Relaxed structures from a DFT study of these cases:
- MoCl5 adsorbed on a full inhibitor layer of acetylacetone (enol) (bound by Hacac + OH* → C5H7O2* + H2O; 2.8 per nm²) on wurtzite CoO(0001) with 5.7 bridging OH per nm² (a model of cobalt's native oxide)
- the reaction MoCl5 → MoCl4* + Cl* at a full inhibitor layer of acetylacetone (enol) (bound by Hacac + OH* → C5H7O2* + H2O; 2.8 per nm²) on wurtzite CoO(0001) with 5.7 bridging OH per nm² (a model of cobalt's native oxide)
- the reaction [C5H7O2]* + MoCl5 → Cl* + [C5H7O2]MoCl4* at a full inhibitor layer of acetylacetone (enol) (bound by Hacac + OH* → C5H7O2* + H2O; 2.8 per nm²) on wurtzite CoO(0001) with 5.7 bridging OH per nm² (a model of cobalt's native oxide)
- MoCl5 adsorbed on a full inhibitor layer of acetylacetone (enol) (bound by Hacac + OH* → C5H7O2* + H2O; 2.8 per nm²), less one molecule per cell, on wurtzite CoO(0001) with 5.7 bridging OH per nm² (a model of cobalt's native oxide)
- the reaction MoCl5 → MoCl4* + Cl* at a full inhibitor layer of acetylacetone (enol) (bound by Hacac + OH* → C5H7O2* + H2O; 2.8 per nm²), less one molecule per cell, on wurtzite CoO(0001) with 5.7 bridging OH per nm² (a model of cobalt's native oxide)
- the reaction [C5H7O2]* + MoCl5 → Cl* + [C5H7O2]MoCl4* at a full inhibitor layer of acetylacetone (enol) (bound by Hacac + OH* → C5H7O2* + H2O; 2.8 per nm²), less one molecule per cell, on wurtzite CoO(0001) with 5.7 bridging OH per nm² (a model of cobalt's native oxide)

They can include metastable forms and reference structures, such as a clean host or a free molecule. Learned potentials proposed many of the starting structures, and made any amorphous part.

A slab (C15Cl5Co48H34MoO59, net moment 1 μB), relaxed in r2SCAN+rVV10 with the first 40 atoms held:
162
Lattice="12.7368 0 0 -6.3684 11.0304 0 0 0 27.5" pbc="T T F"
H 1.754 0.906 6
H 8.122 0.905 6.001
H 0.161 3.662 6
H 6.529 3.664 6.001
H -1.429 6.42 6.001
H 4.937 6.42 6
H -3.023 9.176 6.001
H 3.343 9.177 6.001
O 1.616 0.841 6.953
O 7.983 0.842 6.953
O 4.662 0.851 7.036
O 11.029 0.853 7.035
O 0.023 3.599 6.952
O 3.07 3.609 7.035
O 6.391 3.6 6.953
O 9.437 3.61 7.036
O -1.568 6.356 6.953
O 1.477 6.366 7.035
O 4.799 6.357 6.953
O 7.845 6.368 7.035
O -3.161 9.113 6.953
O -0.115 9.124 7.035
O 3.206 9.114 6.953
O 6.253 9.125 7.036
Co -0.131 1.685 7.573
Co 6.237 1.686 7.574
Co -1.722 4.443 7.574
Co 4.645 4.444 7.574
Co -3.314 7.199 7.574
Co 3.053 7.201 7.574
Co -4.906 9.958 7.574
Co 1.461 9.959 7.574
Co 3.227 1.888 7.74
Co 9.595 1.89 7.74
Co 1.635 4.645 7.739
Co 8.002 4.647 7.74
Co 0.044 7.403 7.741
Co 6.411 7.405 7.739
Co -1.549 10.16 7.74
Co 4.818 10.162 7.739
O -0.03 1.847 9.528
O 6.39 1.82 9.541
O -1.692 4.626 9.516
O 4.736 4.556 9.511
O 3.111 7.331 9.53
O -3.276 7.379 9.532
O -4.814 10.146 9.533
O 1.537 10.117 9.522
O 3.189 1.773 9.688
O 9.546 1.865 9.713
O 1.584 4.592 9.679
O 7.906 4.615 9.693
O 0.031 7.295 9.683
O 6.309 7.366 9.671
O -1.599 10.079 9.693
O 4.707 10.163 9.67
Co -0.087 3.704 10.147
Co 6.299 3.654 10.229
Co 4.69 6.391 10.165
Co -1.664 6.464 10.154
Co -3.258 9.2 10.211
Co 3.107 9.172 10.188
Co 6.316 9.241 10.236
Co 1.522 0.935 10.261
Co 4.824 0.909 10.295
Co 7.957 0.883 10.28
Co 3.174 3.647 10.278
Co 7.901 6.464 10.331
Co 0.017 9.146 10.302
Co 11.154 0.969 10.387
Co 9.509 3.716 10.373
Co 1.606 6.405 10.432
O -0.152 3.762 12.052
O 4.767 6.255 12.074
O -1.673 6.584 12.077
O 3.172 9.084 12.094
O 8.073 0.739 12.233
O 1.56 0.955 12.23
O 3.168 3.559 12.21
O 6.276 3.584 12.176
O 0.018 9.079 12.246
O -3.211 9.23 12.188
O 6.309 9.252 12.177
O 4.893 0.888 12.287
O 11.207 0.943 12.344
O 9.427 3.806 12.325
O 7.834 6.518 12.31
O 1.661 6.332 12.415
Co -4.821 10.143 12.731
Co 3.237 1.75 12.845
Co 6.536 1.786 12.797
Co -1.653 4.748 12.779
Co -3.253 7.396 12.801
Co 6.167 7.393 12.811
Co -1.551 10.051 12.767
Co -0.001 2.008 12.93
Co 7.774 4.648 12.905
Co 3.286 7.298 12.86
Co 4.68 10.075 12.922
Co 9.55 1.845 13.05
Co 1.545 4.421 12.96
Co 4.719 4.515 12.967
Co -0.009 7.221 13.01
Co 1.651 9.952 13.003
O 4.737 8.103 14.071
O 7.82 2.386 14.257
O 0.87 3.141 14.305
O 6.294 5.182 14.335
O -0.694 5.733 14.29
O 3.245 10.654 14.338
O 10.586 2.717 14.545
O 3.438 4.918 14.473
O 1.332 8.548 14.476
H -0.157 5.12 14.81
H -2.003 6.468 14.802
O -2.911 6.899 14.754
H 1.528 2.731 14.882
H 4.749 7.94 15.02
Cl -5.023 9.733 14.984
Cl -1.441 9.827 15.072
Cl 3.304 1.533 15.19
C 7.834 2.462 15.549
H -2.976 7.565 15.453
C 6.142 5.503 15.572
C 3.377 10.37 15.587
H 11.478 0.606 15.695
C 3.666 5.119 15.71
C 1.533 8.692 15.733
H 5.736 2.741 15.754
C 10.27 2.947 15.752
H 8.231 5.389 16.004
H 6.31 1.133 16.13
H 7.531 6.998 16.099
H 0.134 7.122 16.136
C 6.549 2.196 16.237
H 1.589 5.221 16.194
C 4.914 5.483 16.24
C 8.977 2.763 16.277
H -0.411 3.218 16.254
C 7.352 5.941 16.328
C 2.494 9.548 16.287
C 4.579 10.905 16.303
H 5.273 10.086 16.513
C -1.39 3.44 16.675
C 2.523 4.898 16.652
C 0.697 7.881 16.678
Mo -3.266 10.342 16.665
H 2.443 3.822 16.84
H -1.489 4.526 16.787
H -0.01 8.548 17.18
O -3.317 8.748 17.166
H 10.674 0.314 17.263
H 6.576 2.433 17.298
H 8.858 2.88 17.347
H 4.946 5.685 17.302
H 7.219 5.849 17.405
H 2.627 9.495 17.361
H 1.311 7.42 17.451
H 2.671 5.397 17.608
H -1.488 3.004 17.67
Cl 1.432 0.417 17.824
Cl 4.689 0.158 18.124

A slab (C15Cl5Co48H34MoO59, net moment 1 μB), relaxed in r2SCAN+rVV10 with the first 40 atoms held:
162
Lattice="12.7368 0 0 -6.3684 11.0304 0 0 0 27.5" pbc="T T F"
H 1.754 0.906 6
H 8.122 0.905 6.001
H 0.161 3.662 6
H 6.529 3.664 6.001
H -1.429 6.42 6.001
H 4.937 6.42 6
H -3.023 9.176 6.001
H 3.343 9.177 6.001
O 1.616 0.841 6.953
O 7.983 0.842 6.953
O 4.662 0.851 7.036
O 11.029 0.853 7.035
O 0.023 3.599 6.952
O 3.07 3.609 7.035
O 6.391 3.6 6.953
O 9.437 3.61 7.036
O -1.568 6.356 6.953
O 1.477 6.366 7.035
O 4.799 6.357 6.953
O 7.845 6.368 7.035
O -3.161 9.113 6.953
O -0.115 9.124 7.035
O 3.206 9.114 6.953
O 6.253 9.125 7.036
Co -0.131 1.685 7.573
Co 6.237 1.686 7.574
Co -1.722 4.443 7.574
Co 4.645 4.444 7.574
Co -3.314 7.199 7.574
Co 3.053 7.201 7.574
Co -4.906 9.958 7.574
Co 1.461 9.959 7.574
Co 3.227 1.888 7.74
Co 9.595 1.89 7.74
Co 1.635 4.645 7.739
Co 8.002 4.647 7.74
Co 0.044 7.403 7.741
Co 6.411 7.405 7.739
Co -1.549 10.16 7.74
Co 4.818 10.162 7.739
O -0.032 1.843 9.53
O 6.391 1.817 9.541
O -1.692 4.622 9.517
O 4.739 4.555 9.511
O 3.112 7.328 9.532
O -3.275 7.378 9.531
O -4.814 10.146 9.533
O 1.539 10.112 9.521
O 3.189 1.774 9.687
O 9.548 1.863 9.713
O 1.581 4.589 9.679
O 7.906 4.613 9.693
O 0.03 7.294 9.683
O 6.309 7.366 9.671
O -1.6 10.078 9.693
O 4.709 10.16 9.672
Co -1.663 6.462 10.15
Co -0.088 3.699 10.15
Co 6.301 3.651 10.231
Co 4.692 6.389 10.164
Co -3.257 9.199 10.21
Co 3.109 9.168 10.189
Co 6.318 9.239 10.239
Co 1.523 0.935 10.26
Co 4.824 0.907 10.294
Co 7.958 0.879 10.276
Co 3.174 3.648 10.275
Co 7.902 6.463 10.329
Co 0.017 9.146 10.301
Co 11.153 0.964 10.391
Co 9.508 3.713 10.374
Co 1.604 6.403 10.43
O -0.156 3.758 12.056
O 4.765 6.251 12.074
O -1.675 6.579 12.073
O 3.172 9.078 12.096
O 8.074 0.733 12.226
O 1.564 0.956 12.228
O 3.167 3.563 12.207
O 6.278 3.575 12.178
O 0.013 9.08 12.243
O -3.214 9.228 12.187
O 6.313 9.249 12.18
O 4.894 0.889 12.284
O 11.208 0.936 12.349
O 9.423 3.802 12.327
O 7.832 6.515 12.307
O 1.656 6.333 12.413
Co -4.817 10.143 12.73
Co 3.239 1.754 12.842
Co 6.539 1.777 12.802
Co -1.657 4.747 12.78
Co -3.255 7.393 12.793
Co 6.166 7.389 12.811
Co -1.552 10.054 12.769
Co -0.002 2.004 12.936
Co 7.771 4.646 12.903
Co 3.284 7.292 12.861
Co 4.682 10.068 12.929
Co 9.549 1.837 13.048
Co 1.542 4.421 12.958
Co 4.721 4.509 12.963
Co -0.013 7.221 13.009
Co 1.647 9.947 13.001
O 4.739 8.099 14.073
O 7.829 2.363 14.266
O 0.879 3.136 14.304
O 6.296 5.17 14.335
O -0.707 5.737 14.292
O 3.237 10.64 14.341
O 10.601 2.709 14.536
O 3.436 4.941 14.462
O 1.31 8.545 14.476
H -0.172 5.13 14.82
H -2.016 6.471 14.795
O -2.923 6.91 14.755
H 1.541 2.729 14.878
H 4.753 7.938 15.022
Cl -5.065 9.838 14.989
Cl -1.49 9.808 15.078
Cl 3.346 1.573 15.182
H -2.946 7.612 15.42
C 7.853 2.439 15.557
C 6.143 5.495 15.571
C 3.358 10.361 15.593
H 11.467 0.585 15.711
C 10.289 2.936 15.744
C 3.664 5.133 15.701
C 1.505 8.692 15.733
H 5.769 2.767 15.825
H 8.232 5.37 16.004
H 6.298 1.123 16.092
H 7.54 6.981 16.105
H 0.096 7.131 16.139
H -0.39 3.211 16.242
H 1.586 5.252 16.178
C 4.913 5.483 16.235
C 6.574 2.17 16.256
C 8.999 2.748 16.276
C 7.354 5.924 16.329
C 2.467 9.546 16.29
C 4.555 10.895 16.318
C 2.515 4.92 16.639
H 5.238 10.075 16.552
C -1.369 3.427 16.667
C 0.662 7.887 16.679
Mo -3.321 10.403 16.667
H 2.425 3.844 16.824
H -1.474 4.511 16.788
H -0.04 8.561 17.178
O -3.382 8.816 17.184
H 10.637 0.319 17.269
H 6.631 2.345 17.328
H 8.887 2.864 17.346
H 4.945 5.682 17.298
H 7.22 5.828 17.405
H 2.592 9.496 17.364
H 1.273 7.425 17.455
H 2.664 5.416 17.596
H -1.463 2.982 17.658
Cl 1.384 0.516 17.806
Cl 4.636 0.211 18.127

A slab (C15Co48H34O59), relaxed in r2SCAN+rVV10 with the first 40 atoms held:
156
Lattice="12.7368 0 0 -6.3684 11.0304 0 0 0 25" pbc="T T F"
H 1.754 0.906 6.001
H 8.122 0.905 6.001
H 0.161 3.662 6
H 6.529 3.664 6.001
H -1.429 6.42 6.001
H 4.937 6.42 6.001
H -3.023 9.176 6.001
H 3.343 9.177 6.001
O 1.616 0.841 6.953
O 7.983 0.842 6.953
O 4.662 0.851 7.036
O 11.029 0.853 7.035
O 0.023 3.599 6.952
O 3.07 3.609 7.035
O 6.391 3.6 6.953
O 9.437 3.61 7.036
O -1.568 6.356 6.953
O 1.477 6.366 7.035
O 4.799 6.357 6.953
O 7.845 6.368 7.035
O -3.161 9.113 6.953
O -0.115 9.124 7.035
O 3.206 9.114 6.953
O 6.253 9.125 7.036
Co -0.131 1.685 7.573
Co 6.237 1.686 7.574
Co -1.722 4.443 7.574
Co 4.645 4.444 7.574
Co -3.314 7.199 7.574
Co 3.053 7.201 7.574
Co -4.906 9.958 7.574
Co 1.461 9.959 7.574
Co 3.227 1.888 7.74
Co 9.595 1.89 7.74
Co 1.635 4.645 7.739
Co 8.002 4.647 7.74
Co 0.044 7.403 7.741
Co 6.411 7.405 7.739
Co -1.549 10.16 7.74
Co 4.818 10.162 7.739
O 6.363 1.807 9.545
O -0.072 1.914 9.506
O -1.683 4.626 9.516
O 4.738 4.558 9.518
O 3.147 7.336 9.54
O -3.263 7.402 9.512
O 1.546 10.103 9.523
O -4.847 10.185 9.5
O 3.246 1.766 9.688
O 9.533 1.884 9.7
O 1.615 4.561 9.696
O 7.915 4.643 9.704
O 0.045 7.27 9.69
O 6.334 7.404 9.695
O -1.559 10.07 9.683
O 4.731 10.159 9.69
Co 1.511 0.995 10.145
Co -1.674 6.466 10.143
Co -3.267 9.25 10.133
Co 7.95 0.888 10.239
Co 6.311 3.647 10.207
Co -0.089 3.739 10.199
Co 4.73 6.389 10.171
Co 3.119 9.182 10.197
Co 3.204 3.619 10.326
Co 7.938 6.5 10.35
Co 0.029 9.129 10.314
Co 6.352 9.276 10.311
Co 4.837 0.865 10.379
Co 11.144 0.989 10.356
Co 9.52 3.729 10.379
Co 1.64 6.386 10.405
O -3.328 9.35 12.047
O 1.439 1.092 12.059
O -0.15 3.838 12.116
O 4.839 6.224 12.1
O -1.775 6.539 12.061
O 3.152 9.115 12.132
O 8.089 0.76 12.175
O 6.339 3.553 12.157
O 11.178 1.004 12.31
O 3.252 3.477 12.276
O 9.46 3.801 12.337
O 7.904 6.591 12.346
O 0.052 8.987 12.261
O 6.381 9.351 12.28
O 4.919 0.75 12.379
O 1.731 6.295 12.412
Co 3.185 1.614 12.833
Co 6.521 1.737 12.79
Co 7.828 4.687 12.811
Co -0.031 7.114 12.831
Co 3.35 7.306 12.775
Co 6.208 7.462 12.753
Co -3.22 7.572 12.82
Co -4.792 10.347 12.827
Co -0.031 2.048 12.914
Co 1.598 4.374 12.931
Co -1.668 4.78 12.911
Co -1.593 9.867 12.894
Co 4.688 10.15 12.887
Co 9.516 1.84 13.046
Co 4.802 4.457 12.972
Co 1.609 9.991 12.973
O 4.753 8.102 14.048
O 2.579 0.325 14.234
O 7.774 2.217 14.302
O 1.007 3.059 14.305
O -0.644 5.87 14.281
O -2.277 8.584 14.263
O 3.347 10.737 14.33
O 6.567 5.013 14.367
O 10.523 2.693 14.585
O 3.811 4.729 14.679
O 0.711 9.874 14.741
H 1.674 2.562 14.793
H -0.01 5.368 14.807
H -1.647 8.083 14.795
H -3.192 10.836 14.784
H 4.803 7.766 14.95
H 8.122 7.037 15.302
C 6.508 5.66 15.467
C 7.751 2.391 15.57
C 3.47 10.508 15.585
C 4.033 5.421 15.72
H 11.637 0.604 15.78
H 5.694 2.867 15.796
C 10.175 2.958 15.775
H 5.485 9.894 15.846
H 2.333 6.665 15.928
C 1.122 9.76 15.935
H 6.086 1.167 16.02
H 8.559 5.478 15.99
C 7.783 6.248 15.987
C 6.427 2.184 16.236
C 5.302 5.846 16.161
C 4.835 10.712 16.174
C 8.88 2.764 16.301
H -0.519 3.216 16.324
C 2.418 10.059 16.387
H 2.096 5.021 16.514
C 2.809 5.847 16.482
H -1.532 4.637 16.551
C -1.502 3.548 16.662
H -0.046 8.157 16.693
H -0.846 9.716 16.765
C 0.114 9.218 16.913
H 7.675 6.671 16.985
H 5.345 6.398 17.092
H 6.467 2.337 17.313
H 4.819 10.74 17.263
H 8.748 2.935 17.361
H 2.623 9.918 17.44
H 3.033 6.197 17.489
H -1.662 3.307 17.713
H 0.433 9.316 17.95

A slab (C15Co48H34O59), relaxed in r2SCAN+rVV10 with the first 40 atoms held:
156
Lattice="12.7368 0 0 -6.3684 11.0304 0 0 0 25" pbc="T T F"
H 1.754 0.906 6.001
H 8.122 0.905 6.001
H 0.161 3.662 6
H 6.529 3.664 6.001
H -1.429 6.42 6.001
H 4.937 6.42 6.001
H -3.023 9.176 6.001
H 3.343 9.177 6.001
O 1.616 0.841 6.953
O 7.983 0.842 6.953
O 4.662 0.851 7.036
O 11.029 0.853 7.035
O 0.023 3.599 6.952
O 3.07 3.609 7.035
O 6.391 3.6 6.953
O 9.437 3.61 7.036
O -1.568 6.356 6.953
O 1.477 6.366 7.035
O 4.799 6.357 6.953
O 7.845 6.368 7.035
O -3.161 9.113 6.953
O -0.115 9.124 7.035
O 3.206 9.114 6.953
O 6.253 9.125 7.036
Co -0.131 1.685 7.573
Co 6.237 1.686 7.574
Co -1.722 4.443 7.574
Co 4.645 4.444 7.574
Co -3.314 7.199 7.574
Co 3.053 7.201 7.574
Co -4.906 9.958 7.574
Co 1.461 9.959 7.574
Co 3.227 1.888 7.74
Co 9.595 1.89 7.74
Co 1.635 4.645 7.739
Co 8.002 4.647 7.74
Co 0.044 7.403 7.741
Co 6.411 7.405 7.739
Co -1.549 10.16 7.74
Co 4.818 10.162 7.739
O 6.362 1.807 9.545
O -0.074 1.913 9.506
O -1.684 4.625 9.516
O 4.737 4.559 9.518
O 3.147 7.336 9.539
O -3.264 7.401 9.512
O 1.545 10.103 9.523
O -4.847 10.184 9.5
O 3.245 1.766 9.687
O 9.532 1.885 9.7
O 1.614 4.561 9.696
O 7.914 4.642 9.704
O 0.045 7.269 9.69
O 6.334 7.404 9.695
O -1.561 10.069 9.683
O 4.729 10.159 9.69
Co 1.51 0.994 10.145
Co -1.675 6.465 10.143
Co -3.268 9.249 10.134
Co 7.949 0.888 10.239
Co 6.31 3.647 10.207
Co -0.089 3.738 10.198
Co 4.729 6.389 10.171
Co 3.118 9.182 10.197
Co 3.203 3.619 10.325
Co 0.028 9.129 10.312
Co 6.351 9.276 10.31
Co 4.835 0.865 10.378
Co 11.142 0.989 10.357
Co 9.52 3.729 10.381
Co 1.639 6.385 10.406
Co 7.938 6.499 10.35
O -3.328 9.35 12.047
O 1.439 1.093 12.058
O -0.149 3.839 12.115
O 4.839 6.224 12.1
O -1.774 6.539 12.061
O 3.152 9.117 12.132
O 8.089 0.761 12.176
O 6.338 3.553 12.157
O 11.177 1.005 12.312
O 3.251 3.477 12.276
O 9.46 3.801 12.34
O 7.903 6.591 12.346
O 0.052 8.987 12.26
O 6.381 9.352 12.28
O 4.918 0.75 12.378
O 1.733 6.296 12.413
Co 3.184 1.615 12.833
Co 6.52 1.736 12.789
Co 7.826 4.686 12.812
Co -0.03 7.114 12.828
Co 3.351 7.308 12.775
Co 6.208 7.463 12.751
Co -3.22 7.572 12.82
Co -4.792 10.348 12.827
Co -0.031 2.049 12.912
Co 1.599 4.374 12.932
Co -1.667 4.78 12.911
Co -1.594 9.867 12.893
Co 4.689 10.151 12.889
Co 4.801 4.458 12.971
Co 1.609 9.992 12.972
Co 9.516 1.84 13.05
O 4.752 8.104 14.047
O 2.577 0.326 14.234
O 7.766 2.215 14.303
O 1.005 3.06 14.305
O -0.642 5.869 14.28
O -2.277 8.583 14.263
O 3.345 10.737 14.33
O 6.567 5.014 14.369
O 10.511 2.692 14.595
O 3.812 4.725 14.679
O 0.708 9.878 14.739
H 1.669 2.562 14.796
H -0.007 5.365 14.803
H -1.648 8.082 14.795
H -3.194 10.839 14.786
H 4.804 7.771 14.949
H 8.124 7.035 15.298
C 6.506 5.661 15.467
C 7.736 2.396 15.57
C 3.466 10.511 15.585
C 4.032 5.418 15.719
H 11.627 0.613 15.786
H 5.673 2.86 15.775
C 10.157 2.968 15.781
H 5.484 9.904 15.837
H 2.325 6.656 15.92
C 1.118 9.765 15.934
H 6.076 1.167 16.028
H 8.554 5.481 15.998
C 7.78 6.253 15.987
C 6.409 2.189 16.23
C 5.3 5.848 16.161
C 4.831 10.715 16.174
C 8.861 2.775 16.303
H -0.544 3.203 16.369
C 2.414 10.065 16.387
H -1.526 4.655 16.496
H 2.097 5.015 16.519
C 2.806 5.844 16.48
C -1.526 3.573 16.666
H -0.033 8.158 16.707
H -0.857 9.706 16.749
C 0.109 9.224 16.912
H 7.67 6.682 16.982
H 5.341 6.401 17.09
H 6.441 2.358 17.305
H 4.819 10.735 17.263
H 8.723 2.954 17.361
H 2.616 9.925 17.44
H 3.029 6.203 17.484
H -1.718 3.39 17.723
H 0.418 9.342 17.949

A slab (C15Cl5Co48H34MoO59, net moment 1 μB), relaxed in r2SCAN+rVV10 with the first 40 atoms held:
162
Lattice="12.7368 0 0 -6.3684 11.0304 0 0 0 27.5" pbc="T T F"
H 1.754 0.906 6
H 8.122 0.905 6.001
H 0.161 3.662 6
H 6.529 3.664 6.001
H -1.429 6.42 6.001
H 4.937 6.42 6
H -3.023 9.176 6.001
H 3.343 9.177 6.001
O 1.616 0.841 6.953
O 7.983 0.842 6.953
O 4.662 0.851 7.036
O 11.029 0.853 7.035
O 0.023 3.599 6.952
O 3.07 3.609 7.035
O 6.391 3.6 6.953
O 9.437 3.61 7.036
O -1.568 6.356 6.953
O 1.477 6.366 7.035
O 4.799 6.357 6.953
O 7.845 6.368 7.035
O -3.161 9.113 6.953
O -0.115 9.124 7.035
O 3.206 9.114 6.953
O 6.253 9.125 7.036
Co -0.131 1.685 7.573
Co 6.237 1.686 7.574
Co -1.722 4.443 7.574
Co 4.645 4.444 7.574
Co -3.314 7.199 7.574
Co 3.053 7.201 7.574
Co -4.906 9.958 7.574
Co 1.461 9.959 7.574
Co 3.227 1.888 7.74
Co 9.595 1.89 7.74
Co 1.635 4.645 7.739
Co 8.002 4.647 7.74
Co 0.044 7.403 7.741
Co 6.411 7.405 7.739
Co -1.549 10.16 7.74
Co 4.818 10.162 7.739
O -0.02 1.887 9.527
O 6.433 1.853 9.513
O -1.667 4.612 9.537
O 4.714 4.585 9.519
O -3.219 7.329 9.533
O 3.096 7.339 9.546
O -4.821 10.113 9.518
O 1.519 10.093 9.531
O 3.173 1.783 9.674
O 9.549 1.822 9.685
O 1.586 4.608 9.693
O 7.863 4.608 9.66
O -0.028 7.306 9.743
O 6.296 7.394 9.668
O -1.573 10.083 9.669
O 4.718 10.132 9.685
Co -3.236 9.187 10.143
Co 1.518 0.902 10.217
Co 4.846 0.93 10.2
Co -0.064 3.717 10.214
Co 6.27 3.663 10.234
Co 4.694 6.419 10.2
Co 3.094 9.18 10.219
Co 7.954 0.868 10.266
Co 11.172 0.958 10.339
Co 3.173 3.648 10.292
Co 9.474 3.69 10.253
Co -1.676 6.409 10.297
Co 7.895 6.466 10.256
Co 6.335 9.243 10.326
Co 1.589 6.418 10.441
Co 0.002 9.174 10.375
O 4.994 0.963 12.139
O -0.093 3.84 12.15
O 4.795 6.338 12.112
O -3.075 9.132 12.055
O 3.124 9.155 12.15
O 8.095 0.745 12.208
O 1.528 0.868 12.159
O 3.161 3.522 12.23
O 6.241 3.577 12.179
O 9.286 3.711 12.176
O 7.813 6.43 12.201
O 11.246 1.017 12.288
O -1.731 6.358 12.32
O 6.428 9.304 12.257
O 0.006 9.178 12.356
O 1.608 6.374 12.461
Co 3.225 1.663 12.738
Co 6.57 1.795 12.791
Co -1.776 4.477 12.788
Co -0.07 7.285 12.821
Co -3.328 7.366 12.75
Co 3.285 7.357 12.845
Co 4.747 10.121 12.847
Co -1.596 10.17 12.788
Co 0.094 1.99 12.853
Co 4.7 4.547 12.914
Co 7.736 4.629 12.872
Co -4.642 10.099 12.941
Co 9.559 1.831 13.001
Co 6.266 7.41 12.961
Co 1.604 4.435 13.087
Co 1.656 10.039 13.123
O 3.37 0.045 13.944
O 4.695 8.177 14.068
O 7.866 2.328 14.292
O 1.046 2.946 14.29
O 6.308 5.172 14.339
O 3.432 10.911 14.267
O 10.517 3.161 14.359
O 3.421 5.013 14.391
Cl -4.529 8.243 14.598
O -0.552 7.578 14.816
H 3.256 0.084 14.904
H 1.62 2.496 14.924
H 4.707 8.101 15.027
H -0.017 8.4 15.02
O 1.138 9.54 15.041
H -1.461 7.797 15.067
H 11.851 1.031 15.281
C 3.783 10.775 15.5
C 7.976 2.33 15.574
C 10.288 3.273 15.62
C 3.614 5.377 15.605
C 6.134 5.438 15.584
H 5.868 10.387 15.684
C 11.532 0.175 15.881
H 8.253 5.48 15.877
H 1.656 6.167 15.863
H 6.435 0.928 15.982
H -1.328 5.018 16.057
H 5.951 2.602 16.164
C 9.137 2.761 16.232
H -0.441 3.519 16.235
C 4.872 5.58 16.184
C 1.702 9.614 16.197
C 6.775 1.902 16.348
C -1.412 3.988 16.421
C 2.375 5.562 16.424
O -2.194 9.569 16.377
C 2.95 10.192 16.45
C 7.339 5.616 16.452
H 1.909 4.585 16.581
Cl 2.337 1.035 16.821
H 11.62 0.409 16.941
H 7.344 6.617 16.892
H 0.391 8.157 17.097
H 4.88 5.839 17.235
H 9.098 2.797 17.312
H 7.318 4.902 17.279
H 6.953 1.843 17.418
H 2.573 6.019 17.391
C 0.941 9.06 17.361
H -1.638 4.006 17.484
H 3.308 10.159 17.469
H 0.199 9.799 17.681
Mo -2.989 10.081 17.754
Cl -5.158 9.26 17.974
H 1.59 8.861 18.211
Cl 4.716 0.517 18.951
Cl -2.322 8.403 19.229
